Relaxed structures: P4/nmm LaOF(001) on Pm-3m SrTiO3(110)

4 cells of LaOF(001) on 3 of SrTiO3(110), with [110] along [1-10]; the film is strained by +2.0% and −3.9% in the plane and +0.8% along its normal. The learned potential PET-MAD placed the film on the substrate, for up to three pairs of terminations. DFT then relaxed up to 6 Å on each side of the interface, with the rest of the substrate held and the rest of the film rigid, and the same atoms of each slab alone.

The interface (32 F, 32 La, 95 O, 21 Sr and 21 Ti atoms), relaxed in r2SCAN+rVV10:
201
Lattice="0 5.5182 0 -11.7059 0 0 0 0 56" pbc="T T F"
O -9.752 4.438 6.831
O -5.85 4.438 6.831
O -1.948 4.438 6.831
O -11.704 2.602 7.737
O -7.802 2.602 7.737
O -3.9 2.602 7.737
Sr -11.704 0.075 7.913
Sr -7.802 0.075 7.913
Sr -3.901 0.075 7.913
Ti -9.754 3.034 7.86
Ti -5.852 3.034 7.86
Ti -1.95 3.034 7.86
O -9.754 1.203 9.15
O -5.852 1.203 9.15
O -1.95 1.203 9.15
O -9.755 3.964 9.41
O -5.854 3.964 9.41
O -1.952 3.964 9.41
Ti -9.753 0.065 10.637
Ti -5.851 0.065 10.637
Ti -1.949 0.065 10.637
O -7.804 5.502 10.645
O -3.902 5.502 10.645
O 0 5.502 10.645
Sr -11.705 2.793 10.683
Sr -7.803 2.793 10.683
Sr -3.901 2.793 10.683
O -9.755 1.38 12.03
O -5.853 1.38 12.03
O -1.951 1.38 12.03
O -9.755 4.139 12.03
O -5.853 4.139 12.03
O -1.951 4.139 12.03
Sr -7.804 0 13.409
Sr -3.902 0 13.409
Sr 0 0 13.409
Ti -9.755 2.759 13.409
O -7.804 2.759 13.409
Ti -5.853 2.759 13.409
O -3.902 2.759 13.409
Ti -1.951 2.759 13.409
O 0 2.759 13.409
O -9.755 1.38 14.789
O -5.853 1.38 14.789
O -1.951 1.38 14.789
O -9.755 4.139 14.789
O -5.853 4.139 14.789
O -1.951 4.139 14.789
Ti -9.755 0 16.169
O -7.804 0 16.169
Ti -5.853 0 16.169
O -3.902 0 16.169
Ti -1.951 0 16.169
O 0 0 16.169
Sr -7.804 2.759 16.169
Sr -3.902 2.759 16.169
Sr 0 2.759 16.169
O -9.755 1.38 17.548
O -5.853 1.38 17.548
O -1.951 1.38 17.548
O -9.755 4.139 17.548
O -5.853 4.139 17.548
O -1.951 4.139 17.548
Sr -7.804 0 18.928
Sr -3.902 0 18.928
Sr 0 0 18.928
Ti -9.755 2.759 18.928
O -7.804 2.759 18.928
Ti -5.853 2.759 18.928
O -3.902 2.759 18.928
Ti -1.951 2.759 18.928
O 0 2.759 18.928
O -9.752 1.329 20.267
O -1.944 1.355 20.311
O -9.76 4.094 20.314
O -5.866 4.132 20.276
O -1.943 4.094 20.319
O -5.868 1.388 20.364
Sr -0.002 2.788 21.635
O -3.906 5.479 21.6
Ti -9.733 0.049 21.659
Ti -5.824 0.02 21.717
Ti -1.98 0.039 21.686
Sr -7.773 2.785 21.685
Sr -3.894 2.756 21.676
O -7.785 5.45 21.716
O -0.026 5.487 21.702
O -9.735 1.339 23.004
O -5.727 3.954 22.999
O -2.058 1.269 23.116
O -2.062 4.073 23.1
O -9.781 4.164 23.051
O -5.802 1.187 23.208
O -11.703 2.648 24.17
Sr -11.673 0.053 24.253
O -7.851 2.741 24.309
Sr -7.847 0.075 24.382
Ti -9.776 2.9 24.393
Ti -5.865 2.892 24.529
Ti -1.861 2.854 24.488
Sr -3.861 5.511 24.499
O -3.905 2.613 24.823
O -6.025 4.294 25.641
F -9.803 1.241 25.718
O -9.924 4.014 25.823
F -1.54 1.277 25.871
O -1.68 3.995 25.872
F -6.328 1.532 26.022
F -3.783 0.205 26.847
La -3.232 2.55 27.63
La -9.09 2.618 27.734
La -0.389 5.253 27.685
La -6.051 5.362 27.811
O -10.568 1.187 28.888
O -1.761 1.181 28.921
O -7.642 1.218 28.977
O -10.574 3.944 28.966
O -4.66 3.924 28.986
O -1.761 3.919 28.95
O -7.636 3.976 28.961
O -4.687 1.246 29.108
La -0.314 2.543 30.222
La -3.227 5.331 30.23
La -9.099 5.353 30.218
La -6.165 2.588 30.277
F -10.559 1.194 31.893
F -7.632 1.194 31.891
F -4.706 1.194 31.893
F -1.779 1.194 31.891
F -10.558 3.954 31.891
F -7.632 3.953 31.893
F -4.705 3.954 31.891
F -1.779 3.953 31.893
La -9.095 2.574 33.544
La -3.242 2.574 33.544
La -6.169 5.333 33.544
La -0.316 5.333 33.544
O -10.56 1.195 34.813
O -7.631 1.194 34.814
O -4.707 1.195 34.813
O -1.778 1.194 34.814
O -10.558 3.953 34.814
O -7.633 3.954 34.813
O -4.705 3.953 34.814
O -1.78 3.954 34.813
La -6.169 2.575 36.082
La -0.316 2.575 36.082
La -9.095 5.334 36.082
La -3.242 5.334 36.082
F -10.559 1.194 37.736
F -7.632 1.194 37.735
F -4.706 1.194 37.736
F -1.779 1.194 37.735
F -10.558 3.954 37.735
F -7.632 3.953 37.736
F -4.705 3.954 37.735
F -1.779 3.953 37.736
La -9.095 2.574 39.388
La -3.242 2.574 39.388
La -6.169 5.333 39.388
La -0.316 5.333 39.388
O -10.56 1.195 40.656
O -7.631 1.194 40.657
O -4.707 1.195 40.656
O -1.778 1.194 40.657
O -10.558 3.953 40.657
O -7.633 3.954 40.656
O -4.705 3.953 40.657
O -1.78 3.954 40.656
La -6.169 2.575 41.926
La -0.316 2.575 41.926
La -9.095 5.334 41.926
La -3.242 5.334 41.926
F -10.559 1.194 43.579
F -7.632 1.194 43.578
F -4.706 1.194 43.579
F -1.779 1.194 43.578
F -10.558 3.954 43.578
F -7.632 3.953 43.579
F -4.705 3.954 43.578
F -1.779 3.953 43.579
La -9.098 2.577 45.246
La -3.245 2.577 45.246
La -6.172 5.336 45.246
La -0.319 5.336 45.246
O -7.629 1.2 46.403
O -1.776 1.2 46.403
O -10.555 3.959 46.403
O -4.702 3.959 46.403
O -10.559 1.2 46.634
O -4.706 1.2 46.634
O -7.633 3.959 46.634
O -1.78 3.959 46.634
La -6.172 2.577 47.808
La -0.319 2.577 47.808
La -9.098 5.337 47.808
La -3.245 5.337 47.808
F -7.655 1.226 49.173
F -1.802 1.226 49.173
F -10.581 3.985 49.173
F -4.728 3.985 49.173

The strained slab of P4/nmm LaOF(001) alone (32 F, 32 La and 32 O atoms), relaxed in r2SCAN+rVV10:
96
Lattice="0 5.5182 0 -11.7059 0 0 0 0 36" pbc="T T F"
F -10.622 1.256 6.585
F -4.771 1.258 6.585
F -7.696 4.016 6.585
F -1.845 4.018 6.585
La -9.099 2.572 7.937
La -3.247 2.572 7.937
La -6.173 5.331 7.938
La -0.321 5.331 7.937
O -7.632 1.19 9.097
O -1.78 1.19 9.097
O -10.558 3.948 9.097
O -4.705 3.949 9.098
O -10.557 1.187 9.34
O -4.703 1.187 9.34
O -7.629 3.947 9.34
O -1.776 3.947 9.34
La -6.168 2.568 10.5
La -0.315 2.567 10.5
La -9.095 5.326 10.5
La -3.242 5.327 10.5
F -10.558 1.185 12.158
F -7.63 1.186 12.156
F -4.705 1.185 12.158
F -1.778 1.186 12.156
F -10.557 3.945 12.156
F -7.631 3.944 12.158
F -4.704 3.945 12.156
F -1.778 3.944 12.158
La -9.094 2.565 13.809
La -3.241 2.565 13.809
La -6.168 5.324 13.809
La -0.315 5.324 13.809
O -10.559 1.186 15.078
O -7.63 1.185 15.079
O -4.706 1.186 15.078
O -1.777 1.185 15.079
O -10.557 3.944 15.079
O -7.632 3.945 15.078
O -4.704 3.944 15.079
O -1.779 3.945 15.078
La -6.168 2.566 16.347
La -0.315 2.566 16.347
La -9.094 5.325 16.347
La -3.241 5.325 16.347
F -10.558 1.185 18.001
F -7.63 1.186 18
F -4.705 1.185 18.001
F -1.778 1.186 18
F -10.557 3.945 18
F -7.631 3.944 18.001
F -4.704 3.945 18
F -1.778 3.944 18.001
La -9.094 2.565 19.653
La -3.241 2.565 19.653
La -6.168 5.324 19.653
La -0.315 5.324 19.653
O -10.559 1.186 20.921
O -7.63 1.185 20.922
O -4.706 1.186 20.921
O -1.777 1.185 20.922
O -10.557 3.944 20.922
O -7.632 3.945 20.921
O -4.704 3.944 20.922
O -1.779 3.945 20.921
La -6.168 2.566 22.191
La -0.315 2.566 22.191
La -9.094 5.325 22.191
La -3.241 5.325 22.191
F -10.558 1.185 23.844
F -7.63 1.186 23.843
F -4.705 1.185 23.844
F -1.778 1.186 23.843
F -10.557 3.945 23.843
F -7.631 3.944 23.844
F -4.704 3.945 23.843
F -1.778 3.944 23.844
La -9.097 2.568 25.511
La -3.244 2.568 25.511
La -6.17 5.327 25.511
La -0.318 5.327 25.511
O -7.628 1.191 26.668
O -1.775 1.191 26.668
O -10.554 3.95 26.668
O -4.701 3.95 26.668
O -10.558 1.191 26.899
O -4.705 1.191 26.899
O -7.632 3.95 26.899
O -1.779 3.95 26.899
La -6.17 2.568 28.072
La -0.318 2.568 28.072
La -9.097 5.328 28.072
La -3.244 5.328 28.072
F -7.654 1.217 29.438
F -1.801 1.217 29.438
F -10.58 3.976 29.438
F -4.727 3.976 29.438
